Relaxed structures: I41/amd HfSiO4(101) on P21/m HfSe3(001)

2 cells of HfSiO4(101) on 3 of HfSe3(001), with [010] along [1-10]; the film is strained by +3.9% and −0.5% in the plane and −1.4% along its normal. The learned potential PET-MAD placed the film on the substrate, for up to three pairs of terminations. DFT then relaxed up to 6 Å on each side of the interface, with the rest of the substrate held and the rest of the film rigid, and the same atoms of each slab alone.

The interface (38 Hf, 80 O, 54 Se and 20 Si atoms), relaxed in r2SCAN+rVV10:
192
Lattice="3.723 5.3766 0 -7.4461 5.3766 0 0 0 61.44" pbc="T T F"
Se -2.799 2.143 6.689
Se 0.925 2.143 6.689
Se -6.514 5.163 6.668
Se -2.791 5.163 6.668
Se 0.932 5.163 6.668
Se -2.799 7.519 6.689
Hf -0.933 0.96 8.289
Hf -4.657 6.336 8.289
Hf -0.933 6.336 8.289
Se -4.654 3.65 9.279
Se -0.93 3.65 9.279
Se -4.654 9.026 9.279
Se -6.516 6.333 10.259
Se -2.793 6.333 10.259
Se 0.93 6.333 10.259
Hf -2.792 3.645 11.246
Hf 0.931 3.645 11.246
Hf -2.792 9.022 11.246
Se -0.931 2.452 12.844
Se -4.654 7.828 12.844
Se -0.931 7.828 12.844
Se -4.654 4.816 12.876
Se -0.931 4.816 12.876
Se 2.792 4.816 12.876
Se -2.792 3.378 16.118
Se 0.931 3.378 16.118
Se -6.515 6.39 16.086
Se -2.792 6.39 16.086
Se 0.931 6.39 16.086
Se -2.792 8.754 16.118
Hf -0.931 2.184 17.716
Hf -4.654 7.561 17.716
Hf -0.931 7.561 17.716
Se -4.654 4.875 18.695
Se -0.931 4.875 18.695
Se 2.792 4.875 18.695
Se -2.792 2.185 19.682
Se 0.931 2.185 19.682
Se -2.792 7.561 19.682
Hf -6.515 4.876 20.661
Hf -2.792 4.876 20.661
Hf 0.931 4.876 20.661
Se -4.654 3.683 22.259
Se -0.931 3.683 22.259
Se -4.654 6.047 22.291
Se -0.931 6.047 22.291
Se 2.792 6.047 22.291
Se -4.654 9.059 22.259
Se -2.792 2.244 25.501
Se 0.931 2.244 25.501
Se -2.792 4.609 25.534
Se 0.931 4.609 25.534
Se -2.792 7.621 25.501
Se -2.792 9.985 25.534
Hf -4.654 3.415 27.131
Hf -0.931 3.415 27.131
Hf -4.654 8.792 27.131
Se -0.923 0.739 28.11
Se -4.653 6.103 28.098
Se -0.936 6.103 28.114
Se -2.797 3.403 29.103
Se 0.936 3.412 29.098
Se -2.794 8.784 29.099
Hf -6.485 6.102 30.082
Hf -2.822 6.081 30.084
Hf 0.93 6.103 30.062
Se -4.659 4.883 31.648
Se -0.92 4.883 31.612
Se 2.787 4.897 31.576
Se -0.908 1.878 31.776
Se -4.637 7.231 31.782
Se -0.967 7.237 31.755
O 1.394 3.443 34.461
O -4.191 3.458 34.526
O -2.708 5.564 34.471
Hf 0.019 1.992 34.623
O 2.864 5.565 34.556
Hf -1.821 7.364 34.621
O -5.75 6.195 34.884
O -0.151 6.19 34.897
Si 2.64 4.124 35.235
Si -2.927 4.158 35.234
O -1.563 3.172 35.288
O -3.435 8.525 35.264
Si -5.803 6.211 36.471
Si -0.21 6.216 36.48
O 0.294 1.82 36.646
O -1.576 7.181 36.643
O 2.492 4.22 36.888
O -3.069 4.276 36.887
O -5.895 4.791 37.258
O -0.297 4.798 37.269
O -4.507 6.778 37.266
O 1.08 6.792 37.275
Hf -1.285 2.975 37.586
Hf -3.154 8.341 37.584
Hf -4.119 5.028 38.609
Hf 1.468 5.027 38.613
O -0.871 1.187 38.956
O 0.518 3.176 38.962
O -2.737 6.568 38.96
O -1.34 8.55 38.954
O -2.315 3.719 39.216
O -4.175 9.095 39.216
Si 0.455 1.737 39.721
O -5.682 6.13 39.725
O -0.098 6.13 39.725
Si -1.407 7.114 39.721
Si -2.477 3.829 40.827
O -3.783 4.818 40.824
O 1.802 4.818 40.824
Si -4.339 9.206 40.827
O 0.28 1.858 41.326
O -1.581 7.234 41.326
O -2.549 2.397 41.612
O -1.187 4.391 41.638
O -4.411 7.773 41.612
O -3.049 9.768 41.638
Hf -5.33 5.898 41.913
Hf 0.254 5.898 41.913
Hf -0.769 2.612 42.984
Hf -2.63 7.988 42.984
O -4.906 4.115 43.257
O 0.678 4.115 43.257
O -3.551 6.114 43.29
O 2.033 6.114 43.29
O -6.38 6.646 43.574
O -0.796 6.646 43.574
O -2.312 3.696 44.075
Si -3.621 4.68 44.072
Si 1.963 4.68 44.072
O -4.174 9.073 44.075
Si 0.893 1.396 45.178
O -0.413 2.384 45.174
Si -0.969 6.772 45.178
O -2.274 7.761 45.174
O -3.796 4.801 45.676
O 1.789 4.801 45.676
O -6.625 5.34 45.963
O -1.04 5.34 45.963
O -5.263 7.334 45.989
O 0.321 7.334 45.989
Hf -1.96 3.464 46.264
Hf -3.822 8.841 46.264
Hf -4.845 5.555 47.335
Hf 0.74 5.555 47.335
O -1.536 1.681 47.607
O -0.181 3.681 47.64
O -3.398 7.058 47.607
O -2.042 9.057 47.64
O -3.01 4.213 47.924
O 2.575 4.213 47.924
Si -0.251 2.247 48.422
O -6.388 6.639 48.426
O -0.803 6.639 48.426
Si -2.113 7.623 48.422
Si -3.183 4.339 49.528
Si 2.402 4.339 49.528
O -4.489 5.327 49.525
O 1.096 5.327 49.525
O -0.425 2.367 50.027
O -2.287 7.744 50.027
O -3.252 2.905 50.292
O -1.854 4.888 50.286
O -5.114 8.282 50.292
O -3.716 10.264 50.286
Hf -6.066 6.434 50.643
Hf -0.482 6.433 50.643
Hf -1.434 3.103 51.67
Hf -3.295 8.48 51.67
O -5.678 4.676 51.974
O -0.094 4.676 51.974
O -4.299 6.669 51.982
O 1.285 6.669 51.982
O 0.34 1.834 52.377
O -1.521 7.211 52.377
O -3.027 4.276 52.597
O 2.557 4.276 52.597
Si -4.391 5.253 52.77
Si 1.193 5.253 52.77
Si 0.201 1.946 54.047
O -1.17 2.932 53.975
Si -1.66 7.323 54.047
O -3.031 8.308 53.975
O -4.449 5.277 54.349
O 1.136 5.277 54.349
Hf -2.778 4.112 54.594
Hf 2.807 4.112 54.594
O -0.032 0.521 54.763
O 1.451 2.657 54.772
O -1.893 5.898 54.763
O -0.41 8.033 54.772

The strained slab of I41/amd HfSiO4(101) alone (20 Hf, 80 O and 20 Si atoms), relaxed in r2SCAN+rVV10:
120
Lattice="3.723 5.3766 0 -7.4461 5.3766 0 0 0 33.6" pbc="T T F"
O -4.181 3.416 6.642
O 1.404 3.416 6.642
O -2.7 5.551 6.651
O 2.885 5.551 6.651
Hf 0.041 1.964 6.83
Hf -1.821 7.341 6.83
O -5.736 6.174 7.085
O -0.152 6.174 7.085
Si -2.935 4.129 7.38
Si 2.65 4.129 7.38
O -1.563 3.146 7.457
O -3.425 8.522 7.457
Si -5.793 6.201 8.665
Si -0.209 6.201 8.665
O 0.288 1.802 8.826
O -1.573 7.178 8.826
O -3.086 4.247 9.043
O 2.499 4.247 9.043
O -5.891 4.787 9.454
O -0.306 4.787 9.454
O -4.509 6.78 9.46
O 1.076 6.78 9.46
Hf -1.299 2.969 9.761
Hf -3.16 8.346 9.761
Hf -4.117 5.019 10.789
Hf 1.468 5.019 10.789
O -0.875 1.183 11.135
O 0.519 3.167 11.134
O -2.736 6.56 11.135
O -1.343 8.543 11.134
O -2.321 3.716 11.39
O -4.182 9.093 11.39
Si 0.452 1.731 11.899
O -5.684 6.123 11.903
O -0.1 6.123 11.903
Si -1.409 7.107 11.899
Si -2.479 3.823 13.005
O -3.785 4.811 13.002
O 1.799 4.811 13.002
Si -4.341 9.199 13.005
O 0.278 1.851 13.504
O -1.584 7.228 13.504
O -2.551 2.39 13.79
O -1.189 4.385 13.816
O -4.413 7.767 13.79
O -3.051 9.761 13.816
Hf -5.333 5.891 14.091
Hf 0.252 5.891 14.091
Hf -0.771 2.605 15.162
Hf -2.632 7.982 15.162
O -4.909 4.108 15.434
O 0.676 4.108 15.434
O -3.553 6.108 15.468
O 2.031 6.108 15.468
O -6.382 6.639 15.751
O -0.798 6.639 15.751
Si -3.623 4.674 16.25
Si 1.961 4.674 16.25
O -2.314 3.69 16.253
O -4.176 9.066 16.253
Si 0.891 1.389 17.355
O -0.415 2.377 17.352
Si -0.971 6.766 17.355
O -2.277 7.754 17.352
O -3.798 4.794 17.854
O 1.787 4.794 17.854
O -6.627 5.333 18.14
O -1.043 5.333 18.14
O -5.265 7.328 18.166
O 0.319 7.328 18.166
Hf -1.962 3.458 18.441
Hf -3.824 8.834 18.441
Hf -4.847 5.548 19.513
Hf 0.738 5.548 19.513
O -1.538 1.675 19.785
O -0.183 3.674 19.818
O -3.4 7.051 19.785
O -2.045 9.051 19.818
O -3.012 4.206 20.102
O 2.572 4.206 20.102
Si -0.253 2.24 20.6
O -6.39 6.633 20.604
O -0.806 6.633 20.604
Si -2.115 7.617 20.6
Si -3.185 4.332 21.706
Si 2.399 4.332 21.706
O -4.491 5.321 21.702
O 1.094 5.321 21.702
O -0.428 2.361 22.204
O -2.289 7.737 22.204
O -3.254 2.899 22.47
O -1.857 4.881 22.464
O -5.116 8.275 22.47
O -3.718 10.258 22.464
Hf -6.069 6.427 22.82
Hf -0.484 6.427 22.82
Hf -1.436 3.097 23.847
Hf -3.297 8.473 23.847
O -5.68 4.67 24.151
O -0.096 4.67 24.151
O -4.301 6.662 24.16
O 1.283 6.662 24.16
O 0.338 1.828 24.554
O -1.523 7.204 24.554
O -3.029 4.27 24.775
O 2.555 4.27 24.775
Si -4.393 5.246 24.948
Si 1.191 5.246 24.948
Si 0.199 1.94 26.224
O -1.172 2.925 26.153
Si -1.663 7.316 26.224
O -3.034 8.302 26.153
O -4.451 5.271 26.527
O 1.133 5.271 26.527
Hf -2.78 4.105 26.772
Hf 2.805 4.105 26.772
O -0.034 0.515 26.941
O 1.449 2.65 26.95
O -1.895 5.891 26.941
O -0.413 8.027 26.95
